Relaxed structures from a DFT study of gaseous SiMe2(iBu); name: isobutyldimethylsilicon

They can include metastable forms and fragments. An ion may have rearranged or come apart. Learned potentials proposed many of the starting structures.

The neutral form of SiMe2(iBu) (6 C, 15 H and 1 Si atoms, doublet), relaxed in ωB97X-D3(BJ):
22
pbc="F F F"
Si 1.329 0.529 0.61
C 1.17 -0.717 2.012
H 2.091 -0.754 2.614
H 0.338 -0.431 2.68
H 0.968 -1.732 1.637
C 1.787 2.217 1.302
H 1.865 2.97 0.502
H 2.75 2.186 1.835
H 1.016 2.558 2.014
C -0.036 -1.465 -1.673
C -0.951 -0.67 -0.737
C -2.324 -0.446 -1.38
C -0.308 0.663 -0.32
H -0.495 -2.423 -1.964
H 0.168 -0.893 -2.594
H 0.936 -1.684 -1.2
H -1.104 -1.272 0.177
H -2.805 -1.403 -1.644
H -3 0.098 -0.701
H -2.227 0.148 -2.304
H -1 1.217 0.344
H -0.168 1.305 -1.209

The cation of SiMe2(iBu) (6 C, 15 H and 1 Si atoms, charge +1, singlet), relaxed in ωB97X-D3(BJ):
22
pbc="F F F"
Si -0.738 0.94 0.509
C -1.894 0.514 1.859
H -2.934 0.442 1.506
H -1.604 -0.415 2.373
H -1.855 1.331 2.605
C -1.298 2.091 -0.798
H -0.662 2.042 -1.695
H -2.35 1.927 -1.074
H -1.222 3.118 -0.392
C -0.204 -1.417 -0.681
C 1.092 -0.594 -0.658
C 2.332 -1.483 -0.591
C 1.017 0.401 0.537
H -1.129 -0.774 -0.763
H -0.316 -2.035 0.224
H -0.285 -2.07 -1.562
H 1.134 -0.001 -1.588
H 3.25 -0.877 -0.578
H 2.32 -2.107 0.317
H 2.379 -2.151 -1.465
H 1.73 1.234 0.429
H 1.237 -0.115 1.486

The anion of SiMe2(iBu) (6 C, 15 H and 1 Si atoms, charge -1, singlet), relaxed in ωB97X-D3(BJ):
22
pbc="F F F"
Si 1.592 0.194 0.631
C 0.874 -0.505 2.303
H 1.669 -0.572 3.068
H 0.064 0.136 2.71
H 0.468 -1.525 2.176
C 1.859 2.031 1.215
H 2.113 2.687 0.362
H 2.696 2.097 1.934
H 0.956 2.449 1.708
C -0.043 -1.283 -2.074
C -0.798 -0.758 -0.849
C -2.275 -0.521 -1.194
C -0.12 0.492 -0.269
H -0.474 -2.231 -2.448
H -0.086 -0.544 -2.895
H 1.017 -1.444 -1.825
H -0.765 -1.55 -0.075
H -2.759 -1.432 -1.596
H -2.843 -0.197 -0.305
H -2.369 0.274 -1.956
H -0.804 0.972 0.463
H 0.025 1.231 -1.084

The neutral form of SiMe(iBu) (5 C, 12 H and 1 Si atoms, singlet), relaxed in ωB97X-D3(BJ):
18
pbc="F F F"
Si 2.072 -0.256 0.031
C 2.808 1.25 0.911
H 2.603 2.111 0.242
H 3.899 1.196 1.044
H 2.328 1.484 1.876
C -0.815 -0.322 -1.735
C -0.768 -0.808 -0.284
C -2.159 -0.765 0.356
C 0.259 0.007 0.514
H -1.135 0.734 -1.781
H -1.521 -0.914 -2.339
H 0.177 -0.395 -2.213
H -0.429 -1.861 -0.294
H -2.136 -1.148 1.389
H -2.884 -1.368 -0.214
H -2.538 0.271 0.392
H -0.01 1.081 0.522
H 0.247 -0.297 1.584

The cation of SiMe(iBu) (5 C, 12 H and 1 Si atoms, charge +1, doublet), relaxed in ωB97X-D3(BJ):
18
pbc="F F F"
Si 0.357 1.253 0.559
C -0.612 1.915 1.976
H -1.176 1.109 2.473
H -1.289 2.729 1.68
H 0.118 2.326 2.699
C 0.89 -0.848 -1.933
C 0.217 -1.078 -0.581
C -1.167 -0.417 -0.528
C 1.049 -0.469 0.575
H 1.041 0.23 -2.129
H 0.279 -1.254 -2.753
H 1.876 -1.334 -1.969
H 0.093 -2.159 -0.409
H -1.711 -0.599 0.412
H -1.823 -0.673 -1.373
H -1.081 0.716 -0.676
H 0.804 -0.909 1.558
H 2.135 -0.537 0.418

The anion of SiMe(iBu) (5 C, 12 H and 1 Si atoms, charge -1, doublet), relaxed in ωB97X-D3(BJ):
18
pbc="F F F"
Si 2.07 -0.396 -0.355
C 3.072 0.818 0.808
H 2.785 1.874 0.638
H 4.159 0.738 0.632
H 2.891 0.599 1.879
C -1.088 -0.365 -1.715
C -0.885 -0.658 -0.226
C -2.184 -0.4 0.551
C 0.308 0.127 0.337
H -1.336 0.702 -1.866
H -1.907 -0.969 -2.145
H -0.161 -0.57 -2.275
H -0.645 -1.735 -0.131
H -2.063 -0.652 1.619
H -3.03 -0.991 0.154
H -2.463 0.668 0.494
H 0.142 1.211 0.163
H 0.336 0 1.439
